Relaxed structures from a DFT study of these cases:
- AlCl3 adsorbed on a full inhibitor layer of (dimethylamino)trimethylsilane (bound by SiMe3(NMe2) + H* → SiC3H9* + C2H7N; 2.8 per nm²) on amorphous SiO2 with 4.1 OH per nm²
- the reaction O-[C3H9Si]* + AlCl3 → O-AlCl2* + [C3H9Si]Cl at a full inhibitor layer of (dimethylamino)trimethylsilane (bound by SiMe3(NMe2) + H* → SiC3H9* + C2H7N; 2.8 per nm²) on amorphous SiO2 with 4.1 OH per nm²
- the reaction O-H* + AlCl3 → O-AlCl2* + HCl at a full inhibitor layer of (dimethylamino)trimethylsilane (bound by SiMe3(NMe2) + H* → SiC3H9* + C2H7N; 2.8 per nm²) on amorphous SiO2 with 4.1 OH per nm²
- AlCl3 adsorbed on a full inhibitor layer of (dimethylamino)trimethylsilane (bound by SiMe3(NMe2) + H* → SiC3H9* + C2H7N; 2.8 per nm²), less one molecule per cell, on amorphous SiO2 with 4.1 OH per nm²
- the reaction O-H* + AlCl3 → O-AlCl2* + HCl at a full inhibitor layer of (dimethylamino)trimethylsilane (bound by SiMe3(NMe2) + H* → SiC3H9* + C2H7N; 2.8 per nm²), less one molecule per cell, on amorphous SiO2 with 4.1 OH per nm²
- the reaction O-[C3H9Si]* + AlCl3 → O-AlCl2* + [C3H9Si]Cl at a full inhibitor layer of (dimethylamino)trimethylsilane (bound by SiMe3(NMe2) + H* → SiC3H9* + C2H7N; 2.8 per nm²), less one molecule per cell, on amorphous SiO2 with 4.1 OH per nm²

They can include metastable forms and reference structures, such as a clean host or a free molecule. Learned potentials proposed many of the starting structures, and made any amorphous part.

A slab (AlC12Cl3H44O60Si33), relaxed in r2SCAN+rVV10 with the first 34 atoms held:
153
Lattice="12.0481 0 0 -0.1842 12.0409 0 0 0 27.5" pbc="T T F"
H 6.495 8.504 6
H 1.397 2.37 6.221
H 5.891 4.253 6.189
H 11.44 11.547 6.235
O 0.269 11.591 6.618
O 0.771 2.226 6.933
O 8.161 3.645 7.092
H 10.633 4.226 7.212
Si 6.606 3.958 7.436
Si 6.571 8.685 7.449
Si 0.771 0.764 7.654
O 7.192 10.182 7.743
H 2.94 4.14 7.884
Si 9.444 3.98 8.027
O 5.941 2.668 8.148
O 7.549 7.546 8.092
O 5.076 8.57 8.086
O 2.237 0.405 8.21
O 6.488 5.182 8.481
O 9.145 0.083 8.704
O 11.695 0.874 8.784
O 9.067 5.368 8.81
O 3.884 10.753 8.875
O 9.703 2.679 8.951
Si 7.654 6.183 8.968
Si 7.948 10.878 9
Si 3.326 0.06 9.347
Si 10.2 1.178 9.301
Si 4.285 9.267 9.312
O 8.806 9.659 9.647
O 2.968 8.441 9.835
O 6.863 11.426 10.101
O 5.329 9.28 10.562
O 2.308 11.819 10.685
Si 3.006 4.316 9.335
O 3.007 5.906 9.509
O 4.476 1.165 9.669
Si 5.362 2.523 9.664
O 4.368 3.744 9.989
O 1.782 3.631 10.152
O 7.328 6.462 10.523
Si 2.835 7.041 10.619
O 6.555 2.68 10.774
O 10.345 1.07 10.898
Si 9.205 9.492 11.213
O 1.403 6.789 11.358
O 10.688 10.045 11.436
O 11.761 3.237 11.607
O 4.113 7.073 11.631
Si 1.329 3.338 11.681
O 9.035 7.98 11.729
Si 7.112 11.49 11.719
O 9.103 3.156 11.827
Si 10.505 2.288 11.947
Si 4.988 8.423 11.936
O 7.942 0.887 11.992
Si 7.62 2.455 11.974
Si 7.696 7.091 11.964
Si 1.989 0.338 12.101
O 8.195 10.377 12.103
O 2.032 1.963 12.199
O 0.274 11.942 12.26
O 6.43 7.97 12.509
O 1.742 4.576 12.673
Si 11.477 10.648 12.704
Si 1.195 6.108 12.834
O 5.913 11.329 12.796
O 4.043 9.324 12.89
O 8.032 5.959 13.041
O 0.471 9.459 13.066
O 2.681 11.656 13.242
O 10.748 1.744 13.435
O 7.123 2.827 13.473
H 9.473 3.903 13.522
O 11.779 6.036 13.543
O 1.95 7.205 13.784
Si 3.345 10.351 13.932
O 10.475 11.181 13.877
Si 1.161 8.573 14.233
O 9.467 4.233 14.43
Si 5.892 11.394 14.45
Si 10.259 0.612 14.495
Si 8.643 5.631 14.514
O 8.679 0.897 14.677
H 1.361 1.892 14.79
Si 7.413 1.899 14.803
O 6.151 0.897 14.904
O 9.705 6.786 14.948
O 2.291 9.533 14.854
Si 11.309 6.64 15.015
H 5.947 7.484 14.965
O 4.432 10.919 14.951
H 4.886 3.407 15.196
O -0.067 8.132 15.178
O 6.953 10.434 15.161
O 7.461 5.549 15.606
H 3.406 4.214 15.702
C 1.299 2.182 15.842
H 7.212 4.624 15.768
H 4.588 8.315 15.75
O 10.923 0.788 15.933
H 0.856 3.183 15.882
C 5.615 7.967 15.882
C 4.447 4.027 15.979
H 4.962 4.989 15.989
O 7.435 2.823 16.11
H 9.074 8.758 16.142
H 2.323 2.236 16.209
O 11.844 5.839 16.31
H 0.447 10.614 16.266
Si 6.704 9.371 16.439
H 5.607 7.202 16.663
Si 0.273 0.957 16.8
H 2.733 6.256 16.833
H 1.973 11.334 16.755
H 2.247 7.947 16.857
C 8.399 8.877 16.989
C 0.9 11.326 16.957
H 3.918 0.888 17.052
H 5.638 1.037 17.308
C 2.183 7.005 17.406
H 8.383 7.929 17.532
Si 4.479 3.197 17.635
H 11.43 8.805 17.553
H 8.814 9.645 17.647
H 4.797 10.478 17.596
C 4.671 1.364 17.684
Al 8.052 2.919 17.708
Si 0.407 6.515 17.728
C 5.816 10.19 17.859
Cl 9.498 4.39 18.036
H 0.755 10.929 17.964
H 6.344 11.063 18.241
H 2.192 3.563 18.341
C 11.476 7.997 18.28
H 2.711 7.161 18.351
C 11.901 1.543 18.508
H 11.339 2.476 18.518
H 10.456 7.706 18.536
H 4.554 0.994 18.704
Cl 8.294 1.076 18.688
Cl 6.238 3.961 18.71
H 5.754 9.463 18.676
C 3.165 3.798 18.775
H 0.345 4.267 18.879
H 3.209 4.878 18.909
H 11.297 0.789 19.017
H 0.766 1.68 19.095
C 0.293 5.316 19.153
H -0.108 8.384 19.193
H 11.399 5.465 19.682
H 3.224 3.319 19.754
H 1.101 5.521 19.86

A slab (AlC9Cl2H35O60Si32), relaxed in r2SCAN+rVV10 with the first 34 atoms held:
139
Lattice="12.0481 0 0 -0.1842 12.0409 0 0 0 27.5" pbc="T T F"
H 6.495 8.504 6
H 1.397 2.37 6.221
H 5.891 4.253 6.189
H 11.44 11.547 6.235
O 0.269 11.591 6.618
O 0.771 2.226 6.933
O 8.161 3.645 7.092
H 10.633 4.226 7.212
Si 6.606 3.958 7.436
Si 6.571 8.685 7.449
Si 0.771 0.764 7.654
O 7.192 10.182 7.743
H 2.94 4.14 7.884
Si 9.444 3.98 8.027
O 5.941 2.668 8.148
O 7.549 7.546 8.092
O 5.076 8.57 8.086
O 2.237 0.405 8.21
O 6.488 5.182 8.481
O 9.145 0.083 8.704
O 11.695 0.874 8.784
O 9.067 5.368 8.81
O 3.884 10.753 8.875
O 9.703 2.679 8.951
Si 7.654 6.183 8.968
Si 7.948 10.878 9
Si 3.326 0.06 9.347
Si 10.2 1.178 9.301
Si 4.285 9.267 9.312
O 8.806 9.659 9.647
O 2.968 8.441 9.835
O 6.863 11.426 10.101
O 5.329 9.28 10.562
O 2.308 11.819 10.685
Si 2.995 4.316 9.327
O 3.039 5.908 9.468
O 4.479 1.161 9.669
Si 5.351 2.528 9.658
O 4.347 3.735 9.987
O 1.763 3.649 10.148
O 7.364 6.443 10.542
Si 2.858 7.03 10.588
O 6.538 2.726 10.763
O 10.36 1.076 10.9
Si 9.188 9.503 11.225
O 1.413 6.784 11.283
O 10.656 10.089 11.488
O 11.757 3.238 11.623
O 4.126 7.059 11.612
Si 1.326 3.344 11.681
O 9.034 7.992 11.746
Si 7.097 11.502 11.719
O 9.092 3.166 11.805
O 7.94 0.907 11.89
Si 10.494 2.3 11.94
Si 7.604 2.464 11.946
Si 4.987 8.415 11.932
Si 7.704 7.087 11.991
Si 2.003 0.338 12.104
O 8.178 10.389 12.113
O 2.03 1.965 12.19
O 0.289 11.932 12.288
O 6.43 7.974 12.499
O 1.728 4.592 12.657
Si 11.491 10.646 12.743
Si 1.18 6.13 12.757
O 5.914 11.376 12.818
O 4.035 9.304 12.892
O 8.018 6.01 13.133
O 0.422 9.425 13.116
O 2.702 11.64 13.226
O 11.719 6.136 13.349
O 10.714 1.741 13.44
H 9.423 3.937 13.37
O 7.104 2.788 13.456
O 1.944 7.205 13.726
Si 3.34 10.331 13.938
O 10.561 11.204 13.988
O 9.551 4.21 14.289
Si 1.154 8.537 14.262
Si 10.148 0.607 14.431
O 8.556 0.697 14.421
Si 5.878 11.395 14.479
Si 8.684 5.558 14.555
Si 7.396 1.82 14.749
H 1.172 0.843 14.757
Si 11.374 6.533 14.921
H 6.227 7.455 14.938
O 2.262 9.541 14.862
O 6.094 0.901 14.961
O 9.775 6.668 15.049
O 4.429 10.878 14.959
O -0.033 8.022 15.222
O 6.96 10.438 15.161
H 4.777 8.2 15.62
H 1.144 2.322 15.714
O 7.551 5.342 15.674
C 1.254 1.237 15.771
C 5.806 7.902 15.837
O 0.083 5.541 15.932
O 10.516 1.017 16.033
H 11.518 10.206 15.988
H 2.262 1.009 16.125
O 7.879 2.566 16.069
H 7.563 4.45 16.056
H 3.029 6.56 16.102
H 9.157 8.804 16.185
Si 6.764 9.37 16.448
H 5.77 7.118 16.595
Si 12.007 0.492 16.861
H 2.247 7.958 16.855
C 11.807 10.69 16.915
C 2.472 6.898 16.977
C 8.483 8.977 17.024
Al 9.207 2.034 17.061
H 2.422 3.849 17.218
H 0.76 10.338 17.182
Si 0.979 5.835 17.32
H 4.72 10.236 17.549
H 8.498 8.08 17.648
H 8.865 9.812 17.615
H 11.117 10.348 17.689
Cl 10.071 3.798 17.816
H 3.147 6.815 17.835
C 5.779 10.182 17.808
H 0.86 3.444 17.944
C 1.638 4.199 17.894
H 6.134 11.19 18.03
H 11.54 7.622 18.117
Cl 8.646 0.586 18.492
C 0.006 1.059 18.624
C -0.101 6.708 18.559
H 5.871 9.595 18.726
H 11.739 2.075 18.835
H 1.056 0.968 18.927
H 2.081 4.297 18.888
H 11.111 6.101 18.904
H 11.466 0.383 19.245
H 0.488 7.002 19.432

A slab (AlC9Cl3H36O60Si32), relaxed in r2SCAN+rVV10 with the first 34 atoms held:
141
Lattice="12.0481 0 0 -0.1842 12.0409 0 0 0 27.5" pbc="T T F"
H 6.495 8.504 6
H 1.397 2.37 6.221
H 5.891 4.253 6.189
H 11.44 11.547 6.235
O 0.269 11.591 6.618
O 0.771 2.226 6.933
O 8.161 3.645 7.092
H 10.633 4.226 7.212
Si 6.606 3.958 7.436
Si 6.571 8.685 7.449
Si 0.771 0.764 7.654
O 7.192 10.182 7.743
H 2.94 4.14 7.884
Si 9.444 3.98 8.027
O 5.941 2.668 8.148
O 7.549 7.546 8.092
O 5.076 8.57 8.086
O 2.237 0.405 8.21
O 6.488 5.182 8.481
O 9.145 0.083 8.704
O 11.695 0.874 8.784
O 9.067 5.368 8.81
O 3.884 10.753 8.875
O 9.703 2.679 8.951
Si 7.654 6.183 8.968
Si 7.948 10.878 9
Si 3.326 0.06 9.347
Si 10.2 1.178 9.301
Si 4.285 9.267 9.312
O 8.806 9.659 9.647
O 2.968 8.441 9.835
O 6.863 11.426 10.101
O 5.329 9.28 10.562
O 2.308 11.819 10.685
Si 3.012 4.299 9.33
O 3.014 5.895 9.469
O 4.471 1.164 9.662
Si 5.36 2.517 9.66
O 4.378 3.746 9.988
O 1.801 3.601 10.153
O 7.274 6.457 10.507
Si 2.849 7.024 10.581
O 6.548 2.644 10.762
O 10.344 1.095 10.907
Si 9.205 9.484 11.217
O 1.407 6.78 11.294
O 10.68 10.019 11.534
O 11.744 3.268 11.562
O 4.132 7.042 11.589
Si 1.31 3.313 11.672
O 9.005 7.959 11.695
Si 7.112 11.485 11.722
O 9.058 3.182 11.759
Si 10.462 2.358 11.93
Si 7.663 7.084 11.927
Si 4.973 8.407 11.919
Si 7.611 2.465 11.97
Si 1.999 0.289 12.13
O 7.915 0.883 12.058
O 8.189 10.364 12.097
O 1.976 1.922 12.21
O 0.315 11.827 12.373
O 6.413 7.966 12.526
O 1.722 4.569 12.649
Si 1.194 6.109 12.764
Si 11.388 10.642 12.85
O 5.916 11.252 12.792
O 4.014 9.255 12.894
O 7.964 5.94 13.019
O 2.752 11.605 13.232
O 10.719 1.86 13.434
O 7.086 2.878 13.444
O 11.734 6.071 13.395
O 0.203 9.383 13.41
O 1.943 7.203 13.715
O 10.35 11.316 13.913
Si 3.372 10.296 13.959
Si 1.161 8.49 14.369
Si 5.935 11.355 14.442
Si 10.24 0.777 14.544
Si 8.306 6.195 14.585
O 9.664 7.1 14.637
O 6.112 0.877 14.842
H 1.635 1.171 14.816
O 8.684 1.154 14.818
Si 7.291 1.973 14.795
H 4.246 3.278 14.799
H 5.095 4.831 14.77
Si 11.186 6.638 14.825
H 6.585 7.575 14.824
O 2.302 9.496 14.882
O 4.517 10.783 14.96
O 7.106 10.525 15.154
O 7.062 6.907 15.326
C 4.579 4.116 15.417
O 8.75 4.847 15.369
O 0.123 7.777 15.407
H 8.117 4.179 15.744
H 3.689 4.607 15.817
O 11.011 0.952 15.926
C 1.772 1.255 15.895
H 10.239 4.961 15.88
O 11.14 5.426 15.976
H -0.14 10.256 15.973
H 2.712 0.76 16.148
H 1.878 2.318 16.126
O 7.111 2.966 16.062
H 9.671 9.458 16.198
Si 0.319 0.532 16.809
Si 5.678 3.54 16.804
Si 7.408 10.264 16.798
H 8.691 8.152 16.872
C 0.174 10.718 16.908
H 5.661 8.506 17.012
C 8.921 9.212 16.952
H 4.756 1.263 17.166
H 1.166 10.342 17.163
H 8.815 0.33 17.357
H 6.627 5.758 17.399
H 7.071 0.557 17.517
C 5.923 9.424 17.543
H 5.043 10.07 17.555
Cl 1.606 4.674 17.726
H 11.532 10.364 17.676
C 7.701 11.887 17.662
C 4.899 2.159 17.772
Al 11.647 5.349 17.785
C 6.219 4.901 17.936
H 9.373 9.369 17.933
H 3.916 2.485 18.123
Cl 10.162 3.979 18.425
C 0.206 1.178 18.539
H 5.36 5.252 18.514
H 5.495 1.897 18.648
H 0.338 2.255 18.613
H 6.973 4.544 18.64
Cl 11.449 7.266 18.625
H 6.148 9.145 18.576
H 7.768 11.692 18.737
H 11.298 0.919 19
H 0.996 0.701 19.129

A slab (AlC9Cl3H36O60Si32), relaxed in r2SCAN+rVV10 with the first 34 atoms held:
141
Lattice="12.0481 0 0 -0.1842 12.0409 0 0 0 27.5" pbc="T T F"
H 6.495 8.504 6
H 1.397 2.37 6.221
H 5.891 4.253 6.189
H 11.44 11.547 6.235
O 0.269 11.591 6.618
O 0.771 2.226 6.933
O 8.161 3.645 7.092
H 10.633 4.226 7.212
Si 6.606 3.958 7.436
Si 6.571 8.685 7.449
Si 0.771 0.764 7.654
O 7.192 10.182 7.743
H 2.94 4.14 7.884
Si 9.444 3.98 8.027
O 5.941 2.668 8.148
O 7.549 7.546 8.092
O 5.076 8.57 8.086
O 2.237 0.405 8.21
O 6.488 5.182 8.481
O 9.145 0.083 8.704
O 11.695 0.874 8.784
O 9.067 5.368 8.81
O 3.884 10.753 8.875
O 9.703 2.679 8.951
Si 7.654 6.183 8.968
Si 7.948 10.878 9
Si 3.326 0.06 9.347
Si 10.2 1.178 9.301
Si 4.285 9.267 9.312
O 8.806 9.659 9.647
O 2.968 8.441 9.835
O 6.863 11.426 10.101
O 5.329 9.28 10.562
O 2.308 11.819 10.685
Si 3.013 4.301 9.332
O 3.017 5.896 9.479
O 4.472 1.163 9.661
Si 5.361 2.516 9.662
O 4.378 3.744 9.989
O 1.798 3.608 10.153
O 7.272 6.45 10.51
Si 2.846 7.028 10.588
O 6.543 2.637 10.775
O 10.346 1.091 10.904
Si 9.202 9.476 11.214
O 1.406 6.785 11.304
O 10.686 9.993 11.511
O 11.741 3.271 11.566
O 4.124 7.053 11.602
O 9.062 3.182 11.739
Si 1.307 3.32 11.673
O 9 7.952 11.693
Si 7.116 11.484 11.72
Si 10.462 2.354 11.926
Si 7.66 7.077 11.93
Si 4.972 8.415 11.924
Si 7.622 2.46 11.97
Si 1.981 0.299 12.122
O 7.928 0.878 12.06
O 8.187 10.357 12.095
O 1.971 1.93 12.21
O 0.291 11.841 12.333
O 6.41 7.961 12.529
O 1.719 4.573 12.652
Si 1.198 6.113 12.775
Si 11.398 10.633 12.815
O 5.911 11.266 12.783
O 4.021 9.283 12.891
O 7.974 5.938 13.027
O 2.709 11.622 13.247
O 10.703 1.846 13.427
O 11.741 6.081 13.416
O 0.255 9.399 13.363
O 7.139 2.869 13.46
O 1.95 7.203 13.728
O 10.339 11.28 13.87
Si 3.364 10.319 13.953
Si 1.178 8.508 14.354
Si 5.921 11.364 14.432
Si 10.269 0.732 14.525
H 5.422 4.925 14.612
Si 8.331 6.205 14.588
O 9.673 7.133 14.635
H 4.34 3.536 14.74
O 6.145 0.881 14.842
Si 7.34 1.957 14.808
Si 11.196 6.685 14.829
H 6.614 7.592 14.82
O 8.72 1.113 14.862
O 2.321 9.497 14.884
O 4.489 10.841 14.955
O 7.046 10.471 15.141
C 4.803 4.352 15.304
O 7.098 6.931 15.329
O 8.798 4.876 15.39
O 0.114 7.847 15.394
H 8.176 4.177 15.721
H 4 5.003 15.658
O 11.136 0.861 15.843
H 10.316 5.03 15.992
O 11.188 5.531 16.042
O 7.177 2.962 16.069
H 9.655 9.998 16.397
H 1.914 1.623 16.533
H 1.304 10.805 16.518
Si 5.775 3.681 16.743
H 8.941 8.41 16.656
H 11.77 10.051 16.779
Si 7.245 10.196 16.799
H 4.499 1.57 17.036
H 5.831 8.13 16.963
C 8.921 9.446 16.989
C 0.413 10.81 17.146
Si 11.923 0.474 17.26
H 4.905 9.594 17.335
H 8.052 0.509 17.378
C 1.282 1.665 17.425
H 6.964 5.764 17.447
C 5.877 9.108 17.441
Cl 1.921 5.396 17.475
H 6.318 0.219 17.57
H 0.966 2.696 17.567
C 4.789 2.414 17.664
C 7.123 11.82 17.698
Al 11.89 5.641 17.788
C 6.406 4.96 17.925
H 3.869 2.894 18.011
H 9.248 9.459 18.03
H 0.725 10.482 18.143
H 1.906 1.388 18.28
H 5.558 5.415 18.444
H 5.322 2.038 18.539
H 6.044 8.935 18.508
H 10.041 1.403 18.599
Cl 11.377 7.502 18.622
C 10.703 0.54 18.66
Cl 10.801 4.051 18.656
H 7.047 4.496 18.679
H 9.908 11.676 18.681
H 7.268 11.652 18.769
H 11.235 0.601 19.613

A slab (C9H36O60Si32), relaxed in r2SCAN+rVV10 with the first 34 atoms held:
137
Lattice="12.0481 0 0 -0.1842 12.0409 0 0 0 27.5" pbc="T T F"
H 6.495 8.504 6
H 1.397 2.37 6.221
H 5.891 4.253 6.189
H 11.44 11.547 6.235
O 0.269 11.591 6.618
O 0.771 2.226 6.933
O 8.161 3.645 7.092
H 10.633 4.226 7.212
Si 6.606 3.958 7.436
Si 6.571 8.685 7.449
Si 0.771 0.764 7.654
O 7.192 10.182 7.743
H 2.94 4.14 7.884
Si 9.444 3.98 8.027
O 5.941 2.668 8.148
O 7.549 7.546 8.092
O 5.076 8.57 8.086
O 2.237 0.405 8.21
O 6.488 5.182 8.481
O 9.145 0.083 8.704
O 11.695 0.874 8.784
O 9.067 5.368 8.81
O 3.884 10.753 8.875
O 9.703 2.679 8.951
Si 7.654 6.183 8.968
Si 7.948 10.878 9
Si 3.326 0.06 9.347
Si 10.2 1.178 9.301
Si 4.285 9.267 9.312
O 8.806 9.659 9.647
O 2.968 8.441 9.835
O 6.863 11.426 10.101
O 5.329 9.28 10.562
O 2.308 11.819 10.685
Si 3.013 4.302 9.327
O 3.041 5.898 9.451
O 4.472 1.16 9.661
Si 5.356 2.516 9.656
O 4.373 3.74 9.99
O 1.795 3.617 10.148
O 7.289 6.452 10.515
Si 2.86 7.019 10.568
O 6.542 2.64 10.758
O 10.336 1.099 10.907
Si 9.212 9.479 11.212
O 1.414 6.774 11.258
O 10.692 10.013 11.502
O 11.737 3.275 11.553
O 4.139 7.037 11.583
O 9.041 3.186 11.747
Si 1.305 3.325 11.668
O 9.007 7.961 11.703
Si 7.114 11.476 11.72
Si 10.451 2.373 11.916
Si 7.671 7.078 11.942
Si 4.971 8.405 11.919
Si 7.6 2.464 11.965
Si 1.994 0.294 12.13
O 7.897 0.881 12.07
O 8.203 10.368 12.091
O 1.969 1.929 12.199
O 0.309 11.831 12.371
O 6.41 7.963 12.531
O 1.714 4.582 12.641
Si 1.182 6.129 12.735
Si 11.38 10.639 12.828
O 5.916 11.216 12.783
O 3.991 9.256 12.877
O 7.984 5.95 13.046
O 11.724 6.137 13.33
O 2.74 11.622 13.255
O 10.692 1.878 13.425
O 7.068 2.877 13.44
O 0.183 9.396 13.419
O 1.945 7.221 13.684
O 10.3 11.317 13.848
Si 3.353 10.286 13.955
Si 1.134 8.48 14.363
Si 5.927 11.326 14.428
Si 10.208 0.763 14.494
Si 8.347 6.165 14.621
H 4.226 3.481 14.679
H 5.206 4.952 14.739
O 9.712 7.038 14.716
O 6.082 0.853 14.805
O 8.661 1.15 14.821
Si 7.257 1.953 14.776
H 6.637 7.568 14.809
Si 11.241 6.539 14.857
O 2.272 9.501 14.882
H 1.905 1.796 14.952
O 4.519 10.739 14.956
O 7.122 10.536 15.148
H 0.806 3.167 15.191
C 4.607 4.264 15.34
O 7.112 6.925 15.347
O 8.715 4.799 15.395
O 0.134 7.758 15.414
C 1.376 2.389 15.703
H 8.039 4.166 15.715
H 3.745 4.82 15.718
O 11.014 0.865 15.861
H 10.565 4.779 15.928
O 11.388 5.289 15.868
O 7.028 2.917 16.059
H 2.129 2.891 16.312
H 9.292 8.623 16.328
H 9.973 10.249 16.367
H 1.297 11.24 16.497
Si 5.608 3.556 16.737
Si 0.269 1.34 16.766
C 9.237 9.587 16.83
Si 7.539 10.319 16.765
H 4.39 1.398 16.956
H 6.208 8.245 17.128
H 8.55 0.564 17.345
C 0.956 11.844 17.341
H 6.714 5.659 17.44
H 6.796 0.455 17.543
H 5.256 9.696 17.476
C 4.683 2.209 17.626
C 6.246 9.243 17.564
C 7.55 11.954 17.663
H 2.02 0.054 17.939
H 11.203 3.25 17.881
C 6.184 4.846 17.938
H 9.531 9.445 17.874
H 0.302 11.22 17.955
H 3.773 2.627 18.066
C 11.649 2.308 18.206
H 5.273 1.789 18.444
H 5.328 5.285 18.458
H 6.467 9.132 18.629
H 10.886 1.735 18.74
H 6.844 4.411 18.692
H 7.676 11.758 18.732
H 0.394 2.552 18.918

A slab (C9H36O60Si32), relaxed in r2SCAN+rVV10 with the first 34 atoms held:
137
Lattice="12.0481 0 0 -0.1842 12.0409 0 0 0 27.5" pbc="T T F"
H 6.495 8.504 6
H 1.397 2.37 6.221
H 5.891 4.253 6.189
H 11.44 11.547 6.235
O 0.269 11.591 6.618
O 0.771 2.226 6.933
O 8.161 3.645 7.092
H 10.633 4.226 7.212
Si 6.606 3.958 7.436
Si 6.571 8.685 7.449
Si 0.771 0.764 7.654
O 7.192 10.182 7.743
H 2.94 4.14 7.884
Si 9.444 3.98 8.027
O 5.941 2.668 8.148
O 7.549 7.546 8.092
O 5.076 8.57 8.086
O 2.237 0.405 8.21
O 6.488 5.182 8.481
O 9.145 0.083 8.704
O 11.695 0.874 8.784
O 9.067 5.368 8.81
O 3.884 10.753 8.875
O 9.703 2.679 8.951
Si 7.654 6.183 8.968
Si 7.948 10.878 9
Si 3.326 0.06 9.347
Si 10.2 1.178 9.301
Si 4.285 9.267 9.312
O 8.806 9.659 9.647
O 2.968 8.441 9.835
O 6.863 11.426 10.101
O 5.329 9.28 10.562
O 2.308 11.819 10.685
Si 3.013 4.302 9.329
O 3.031 5.897 9.463
O 4.471 1.162 9.661
Si 5.358 2.515 9.658
O 4.377 3.742 9.99
O 1.799 3.611 10.152
O 7.289 6.452 10.516
Si 2.856 7.023 10.577
O 6.542 2.633 10.765
O 10.343 1.098 10.906
Si 9.218 9.473 11.206
O 1.414 6.784 11.279
O 10.704 10.002 11.476
O 11.742 3.278 11.564
O 4.138 7.041 11.588
O 9.048 3.183 11.74
Si 1.311 3.328 11.674
O 9.012 7.956 11.7
Si 7.121 11.471 11.719
Si 10.457 2.371 11.916
Si 7.673 7.077 11.942
Si 4.973 8.409 11.922
Si 7.609 2.458 11.966
Si 1.998 0.297 12.131
O 7.908 0.874 12.074
O 8.209 10.361 12.087
O 1.973 1.932 12.209
O 0.314 11.832 12.368
O 6.413 7.963 12.53
O 1.725 4.586 12.644
Si 1.192 6.132 12.756
Si 11.388 10.628 12.803
O 5.925 11.209 12.783
O 3.994 9.261 12.883
O 7.988 5.951 13.047
O 2.751 11.632 13.253
O 10.692 1.864 13.421
O 7.096 2.868 13.448
O 11.741 6.124 13.369
O 0.203 9.39 13.386
O 1.955 7.225 13.706
O 10.282 11.289 13.803
Si 3.358 10.297 13.957
Si 1.142 8.497 14.362
Si 5.94 11.318 14.428
Si 10.227 0.726 14.474
H 4.27 3.512 14.626
Si 8.359 6.162 14.621
H 5.243 4.985 14.724
O 9.714 7.048 14.714
O 6.113 0.845 14.805
Si 7.288 1.943 14.783
H 6.636 7.547 14.823
O 8.696 1.143 14.852
Si 11.247 6.566 14.883
O 2.27 9.525 14.886
H 0.64 3.242 15.026
O 4.526 10.747 14.958
H 1.894 2.003 15.205
O 7.128 10.52 15.15
C 4.641 4.283 15.306
O 8.738 4.795 15.389
O 7.119 6.907 15.356
O 0.13 7.8 15.416
H 8.058 4.165 15.71
H 3.772 4.829 15.684
O 11.11 0.751 15.801
C 1.193 2.642 15.75
O 11.399 5.363 15.945
H 10.595 4.827 16.016
O 7.048 2.911 16.062
H 9.297 8.639 16.314
H 1.776 3.338 16.358
H 9.971 10.264 16.424
Si 5.613 3.549 16.711
Si 0.049 1.623 16.805
C 9.23 9.584 16.849
Si 7.528 10.304 16.772
H 4.412 1.38 16.862
H 6.186 8.229 17.105
H 1.463 11.816 17.16
H 10.166 3.09 17.295
H 8.503 0.56 17.363
C 4.645 2.199 17.545
H 6.711 5.636 17.469
H 5.246 9.681 17.482
H 6.751 0.425 17.557
C 6.233 9.219 17.557
C 7.512 11.936 17.676
C 1.005 0.381 17.805
H 3.697 2.613 17.901
C 10.984 2.662 17.883
C 6.173 4.815 17.945
H 9.506 9.404 17.892
H 0.149 11.743 18.335
H 5.169 1.792 18.412
H 11.517 3.486 18.36
H 1.644 0.867 18.545
H 5.312 5.244 18.463
H 6.459 9.089 18.619
H 10.525 2.052 18.665
H 6.824 4.362 18.696
H 7.639 11.737 18.744
